Relaxed surfaces of CsGe9Ni27Te18 (R3m)

Miller indices refer to the conventional cell with roughly a = 11.7 Å, c = 31.6 Å. A slab's termination, or an adsorbate's site, needn't be the most stable one. Unless it was free, the lattice is the bulk crystal's, which may come from another functional.

A (12-32) slab (3 Cs, 27 Ge, 81 Ni and 54 Te atoms), relaxed in r2SCAN+rVV10 with the first 61 atoms held:
165
Lattice="17.1215 0 0 6.8848 19.564 0 0 0 28.9092" pbc="T T F"
Ni 3.616 2.522 12.553
Ni 11.615 9.092 12.57
Ni 19.617 15.614 12.568
Ni 6.245 2.844 12.654
Ni 14.215 9.405 12.665
Ni 22.217 15.925 12.669
Ge 8.005 4.184 13.075
Ge 16.003 10.707 13.072
Ge 6.883 17.227 13.077
Ni 10.615 4.493 13.171
Te 4.615 4.737 13.248
Ni 18.612 11.01 13.171
Te 21.153 11.473 13.246
Ni 9.493 17.532 13.17
Te 13.146 4.891 13.296
Te 12.632 11.347 13.273
Te 20.634 17.867 13.278
Te 12.033 17.955 13.372
Ni 8.96 6.51 13.804
Ni 16.986 13.019 13.826
Ni 7.867 19.555 13.779
Ni 3.55 0.315 13.91
Ni 11.544 6.839 13.907
Ni 19.555 13.36 13.902
Ge 5.338 1.625 14.318
Cs 4.777 8.145 14.316
Ge 13.321 8.165 14.323
Ge 21.342 14.669 14.316
Ni 7.94 1.922 14.416
Ni 15.889 8.459 14.415
Ni 6.822 14.968 14.405
Te 1.967 2.253 14.508
Te 10.486 2.304 14.526
Te 9.962 8.781 14.516
Te 18.395 8.823 14.529
Te 9.369 15.345 14.532
Te 17.971 15.292 14.518
Ni 6.295 3.949 15.044
Ni 22.299 16.991 15.047
Ni 8.911 4.239 15.135
Ni 14.28 10.487 15.051
Ni 16.882 10.792 15.146
Ni 7.793 17.281 15.137
Ge 10.669 5.583 15.554
Ni 13.264 5.938 15.636
Ge 18.685 12.088 15.552
Ge 9.552 18.623 15.561
Ni 21.279 12.406 15.652
Ni 12.147 18.962 15.696
Te 23.366 19.252 15.693
Te 7.362 6.174 15.804
Te 15.804 6.282 15.77
Te 15.31 12.736 15.756
Te 6.706 12.786 15.771
Te 14.686 19.32 15.782
Ni 3.612 1.404 16.293
Ni 11.615 7.926 16.291
Ni 19.62 14.397 16.276
Ni 6.213 1.717 16.388
Ni 14.215 8.237 16.392
Ni 22.249 14.719 16.377
Te 7.888 2.43 8.196
Ni 5.538 2.005 8.502
Ni 6.508 4.348 8.836
Ni 3.994 3.876 9.152
Ge 8.331 5.651 9.216
Te 12 19.308 9.314
Te 4.886 6.094 9.397
Te 21.095 12.861 9.421
Te 13.09 6.222 9.517
Ni 10.706 5.783 9.718
Ni 18.766 12.391 9.787
Ni 9.644 18.826 9.789
Ni 11.733 8.201 10.049
Ni 3.619 1.578 10.072
Ni 19.709 14.773 10.086
Cs 12.788 15.763 10.135
Ni 9.199 7.665 10.269
Ni 1.199 1.174 10.388
Ni 17.217 14.282 10.434
Ge 13.526 9.572 10.452
Ge 21.509 16.102 10.466
Ge 5.483 2.921 10.564
Te 2.055 3.456 10.581
Te 18.368 10.127 10.624
Te 9.184 16.565 10.605
Ni 7.956 3.15 10.687
Te 10.487 3.546 10.748
Te 10.07 9.911 10.67
Te 18.083 16.518 10.669
Ni 15.923 9.708 10.901
Ni 6.77 16.201 10.909
Ni 6.324 5.124 11.34
Ni 16.869 11.983 11.349
Ni 7.739 18.489 11.346
Ni 8.942 5.446 11.465
Ni 14.39 11.589 11.53
Ni 22.385 18.099 11.539
Ge 2.727 0.265 11.838
Te 16.382 0.82 11.83
Ge 10.785 6.865 11.798
Ge 18.749 13.363 11.827
Ni 5.274 0.531 11.918
Te 7.381 7.399 11.894
Ni 21.23 13.641 11.91
Te 15.332 13.864 11.938
Te 7.831 0.947 12.023
Ni 13.23 7.069 11.96
Te 15.752 7.475 11.975
Te 6.645 13.977 12.001
Ni 9.48 16.377 16.85
Ge 8.09 3.047 16.862
Ni 10.592 3.304 16.886
Te 13.111 3.703 16.942
Ni 18.542 9.863 16.877
Ge 6.936 16.056 16.902
Ge 16.056 9.54 16.957
Te 12.65 10.168 17.004
Te 20.653 16.661 16.999
Te 11.947 16.817 17.02
Te 4.656 3.601 17.075
Te 3.941 10.217 17.167
Ni 9.001 5.287 17.54
Ni 16.953 11.836 17.504
Ni 7.909 18.35 17.46
Ni 11.571 5.67 17.573
Ni 19.553 12.201 17.598
Ni 10.624 18.808 17.767
Ni 7.988 0.955 17.928
Ge 13.413 7.014 18.106
Ni 15.882 7.257 18.098
Ge 21.406 13.539 18.101
Ni 6.789 13.792 18.099
Te 9.323 14.162 18.115
Te 2.019 0.971 18.192
Ge 5.578 0.55 18.281
Te 10.379 1.128 18.33
Te 9.97 7.528 18.304
Te 18.351 7.767 18.311
Te 17.929 14.07 18.253
Ni 6.485 2.854 18.561
Ni 14.319 9.278 18.729
Ni 22.322 15.766 18.727
Ni 9.078 3.105 19.039
Ni 7.981 16.007 19.007
Cs 14.113 0.817 19.064
Ni 13.302 4.851 19.123
Ni 17.1 9.743 19.161
Ni 4.143 11.459 19.258
Ge 9.772 17.387 19.333
Ge 10.906 4.441 19.424
Te 15.344 11.468 19.43
Te 15.709 5.06 19.542
Te 6.461 17.871 19.529
Te 7.431 4.846 19.573
Ge 18.879 11.131 19.566
Te 6.566 11.68 19.6
Ni 11.776 6.741 19.783
Ni 19.722 13.379 19.783
Ni 14.27 6.898 20.293
Ni 5.071 13.524 20.304
Ge 15.99 8.325 20.538
Ge 6.94 14.741 20.558
Te 20.7 15.414 20.737
Te 12.736 8.77 20.761

A (10-14) slab (2 Cs, 18 Ge, 54 Ni and 36 Te atoms), relaxed in r2SCAN+rVV10 with the first 43 atoms held:
110
Lattice="11.705 0 0 0 17.1215 0 0 0 28.8231" pbc="T T F"
Te 0 11.978 12.309
Te 3.835 11.973 12.266
Te 7.87 11.973 12.266
Ni 5.853 16.244 12.347
Te 3.899 3.372 12.378
Te 7.806 3.372 12.378
Ni 1.95 16.213 12.381
Ni 9.755 16.213 12.381
Te 0 3.387 12.47
Ni 1.949 1.707 12.685
Ni 5.853 1.724 12.666
Ni 9.756 1.707 12.685
Ni 0 14.508 12.726
Ni 3.902 14.514 12.73
Ni 7.803 14.514 12.73
Ge 3.899 0.002 13.048
Ge 7.806 0.002 13.048
Ge 0 17.119 13.049
Ni 3.899 1.789 14.413
Ni 7.806 1.789 14.413
Te 1.948 14.637 14.409
Te 9.757 14.637 14.409
Te 5.853 14.731 14.41
Ni 0 1.757 14.454
Te 1.946 6.035 14.463
Te 5.853 6.043 14.454
Te 9.759 6.035 14.463
Ni 3.903 4.39 14.739
Ni 7.802 4.39 14.739
Ni 1.957 0.063 14.806
Ni 5.853 0.115 14.792
Ni 9.748 0.063 14.806
Ni 0 4.386 14.791
Ge 1.952 2.664 15.119
Ge 5.853 2.684 15.1
Ge 9.753 2.664 15.119
Cs 5.853 11.228 15.121
Te 0 0.179 16.48
Te 3.908 0.2 16.464
Te 7.797 0.2 16.464
Ni 1.955 4.452 16.492
Ni 5.853 4.46 16.489
Ni 9.75 4.452 16.492
Ge 3.903 12.288 8.043
Ge 7.802 12.288 8.043
Ge 0 12.3 8.085
Te 0 15.293 8.225
Te 3.911 15.282 8.218
Te 7.794 15.282 8.218
Ni 1.947 11.183 8.398
Ni 5.853 11.189 8.438
Ni 9.758 11.183 8.398
Ni 1.956 13.69 8.529
Ni 5.853 13.675 8.532
Ni 9.749 13.69 8.529
Cs 0 3.714 8.827
Te 1.941 9.238 9.889
Te 9.764 9.238 9.889
Ni 0 10.747 9.964
Ni 3.864 10.781 9.953
Ni 7.841 10.781 9.953
Te 5.853 9.342 10.052
Ni 3.91 13.518 10.164
Ni 7.795 13.518 10.164
Ni 0 13.564 10.173
Te 1.968 0.71 10.338
Te 5.853 0.706 10.33
Te 9.737 0.71 10.338
Ni 0 16.182 10.649
Ni 3.901 16.155 10.637
Ni 7.804 16.155 10.637
Ni 1.915 12.084 10.728
Ni 9.79 12.084 10.728
Ni 5.853 12.01 10.825
Ge 5.853 14.446 10.944
Ge 1.962 14.47 10.929
Ge 9.743 14.47 10.929
Te 3.847 8.524 16.428
Te 7.858 8.524 16.428
Te 0 8.602 16.398
Ni 3.902 2.735 16.837
Ni 7.803 2.735 16.837
Ni 1.911 7.001 16.842
Ni 5.853 7.016 16.827
Ni 9.794 7.001 16.842
Ni 0 2.727 16.855
Ge 0 5.384 17.287
Ge 3.905 5.387 17.291
Ge 7.8 5.387 17.291
Te 1.957 11.302 18.15
Te 9.748 11.302 18.15
Te 1.956 2.857 18.506
Te 5.853 2.854 18.495
Te 9.749 2.857 18.506
Ni 0 9.801 18.567
Ni 3.879 9.78 18.602
Ni 7.826 9.78 18.602
Ni 0 7.283 18.677
Ni 3.923 7.273 18.716
Ni 7.782 7.273 18.716
Ni 1.954 5.356 18.868
Ni 5.853 5.352 18.87
Ni 9.751 5.356 18.868
Te 5.853 11.333 18.917
Ge 1.95 8.473 19.044
Ge 5.853 8.53 19.027
Ge 9.755 8.473 19.044
Te 0 5.528 20.463
Te 3.9 5.51 20.474
Te 7.805 5.51 20.474

A (21-31) slab (3 Cs, 27 Ge, 81 Ni and 54 Te atoms), relaxed in r2SCAN+rVV10 with the first 67 atoms held:
165
Lattice="12.4955 0 0 -3.9514 26.2403 0 0 0 30.2163" pbc="T T F"
Ni 9.462 4.186 12.836
Ni 3.983 12.942 12.839
Ni -1.503 21.682 12.844
Te 7.33 2.795 13.091
Te 1.806 11.565 13.154
Te 8.861 20.318 13.22
Ge 10.669 2.332 13.264
Ge 5.208 11.096 13.261
Ge -0.295 19.826 13.266
Ni 0.513 1.191 13.527
Ni 7.546 9.952 13.523
Ni 2.044 18.684 13.524
Ni 5.285 8.576 13.837
Te 9.801 8.747 13.798
Ni 6.797 26.018 13.843
Te -1.192 26.177 13.753
Ni -0.217 17.274 13.855
Te 4.29 17.456 13.867
Ni 7.631 7.399 14.107
Ni 2.112 16.118 14.112
Ni -3.37 24.865 14.114
Te 5.441 6.109 14.402
Te -0.048 14.765 14.42
Te 6.965 23.513 14.426
Ge 8.822 5.53 14.534
Ge 3.357 14.287 14.528
Ge -2.125 23.036 14.535
Ni 11.15 4.411 14.79
Ni 5.719 13.156 14.79
Ni 0.237 21.903 14.792
Ni 8.922 2.982 15.117
Te 0.877 3.239 15.059
Ni 3.487 11.73 15.085
Te 7.981 11.963 15.066
Ni -1.995 20.491 15.146
Te 2.498 20.708 15.062
Cs 4.42 2.77 15.166
Ni 11.251 1.829 15.381
Ni 5.812 10.604 15.377
Ni 0.33 19.349 15.373
Te 9.092 0.473 15.691
Te 3.627 9.238 15.68
Te -1.856 17.988 15.693
Ge 12.492 -0.002 15.8
Ge 7.011 8.749 15.802
Ge 1.529 17.495 15.797
Ni 9.345 7.576 16.042
Ni 3.863 16.334 16.09
Ni -1.613 25.098 16.061
Te -0.872 6.417 16.328
Te 6.141 15.166 16.337
Te 0.669 23.918 16.331
Ni 7.095 6.187 16.385
Ni 1.613 14.934 16.386
Ni 8.63 23.675 16.387
Ni 9.462 5.059 16.648
Ni 3.98 13.803 16.64
Ni -1.5 22.559 16.642
Te 1.848 12.412 16.894
Te 7.33 3.695 17.024
Te 8.819 21.182 16.957
Ge 10.669 3.203 17.069
Ge 5.187 11.949 17.067
Ge -0.274 20.713 17.064
Ni 0.513 2.06 17.328
Ni 7.526 10.808 17.331
Ni 2.063 19.569 17.326
Ge 8.705 24.382 8.247
Te 0.635 22.107 8.675
Ni -1.56 23.169 8.709
Ni -1.268 20.576 8.844
Te 9.094 19.417 9.03
Ni 8.882 21.855 8.981
Ge -0.09 18.676 9.345
Ge 10.621 1.375 9.49
Te 4.095 16.342 9.744
Ni 0.498 0.136 9.856
Te -1.203 25.316 9.859
Ni 2.034 17.639 9.983
Ni 7.017 25.151 10.069
Ni 2.123 14.984 10.199
Ni -0.086 16.366 10.315
Te 7.005 22.681 10.386
Ni -3.241 23.863 10.428
Ge 9.2 4.815 10.613
Ge 3.364 13.096 10.623
Te -0.058 13.943 10.623
Ge -2 21.95 10.657
Ni 0.225 20.991 10.988
Te 0.903 2.302 11.052
Ni 11.139 3.372 11.067
Cs 6.135 19.055 11.106
Te 7.831 11.046 11.194
Ni 5.678 12.182 11.236
Te 2.445 19.782 11.179
Ni -2.009 19.607 11.292
Ni 9.102 2.158 11.416
Ni 5.855 9.603 11.498
Ni 11.348 0.918 11.645
Ni 3.58 10.86 11.568
Ni 0.308 18.441 11.615
Te 5.159 25.902 11.598
Te 3.703 8.441 11.788
Te -1.878 17.11 11.837
Ge 7.127 7.73 11.875
Ge 1.573 16.494 11.97
Ge 8.56 25.289 12.005
Te 11.514 5.592 12.238
Ni 3.821 15.479 12.236
Ni 9.236 6.668 12.346
Ni -1.584 24.192 12.299
Te 6.098 14.304 12.443
Te 0.685 23.004 12.514
Ni 1.616 14.054 12.604
Ni 8.607 22.809 12.644
Ni 7.204 5.307 12.789
Ni 10.787 0.68 17.564
Ni 5.277 9.371 17.644
Te 9.759 9.559 17.571
Ni -0.185 18.217 17.637
Te 4.306 18.4 17.651
Te 2.614 0.763 17.777
Ni 7.631 8.169 17.876
Ni 2.159 17.009 17.877
Ni -3.35 25.65 18.022
Te 6.984 24.491 18.136
Te 5.432 6.876 18.206
Te -0.01 15.755 18.298
Ge 3.428 15.094 18.404
Ni 0.23 22.587 18.37
Ni 11.16 5.285 18.525
Ge 8.88 6.359 18.457
Ge -2.122 23.75 18.506
Ni 5.693 14.035 18.579
Ni -1.891 21.273 18.691
Te 0.843 4.062 18.817
Ni 8.993 3.887 18.88
Ni 3.453 12.669 18.928
Te 2.376 21.587 18.915
Te 7.899 12.843 18.963
Ni 5.773 11.448 19.143
Ni 11.329 2.74 19.196
Ni 0.423 20.132 19.292
Cs -0.904 12.215 19.376
Te 9.291 1.451 19.451
Te 3.595 10.178 19.525
Te -1.745 19.004 19.545
Ge 7.023 9.527 19.576
Ni 3.899 17.033 19.657
Ni 9.281 8.469 19.824
Ge 1.72 18.268 19.765
Ni 1.819 15.723 19.98
Ni 7.075 7.037 20.108
Te -1.006 7.239 20.099
Te 6.089 16.072 20.135
Ni 9.515 5.89 20.567
Ni 4.193 14.605 20.628
Te 7.447 4.627 20.738
Ni 7.509 11.396 20.954
Te 2.05 13.517 21.011
Ge 5.38 12.666 21.072
Ni 5.389 10.127 21.203
Te 9.561 10.237 21.715
Ni 7.531 8.951 21.756
Te 5.418 7.775 21.928
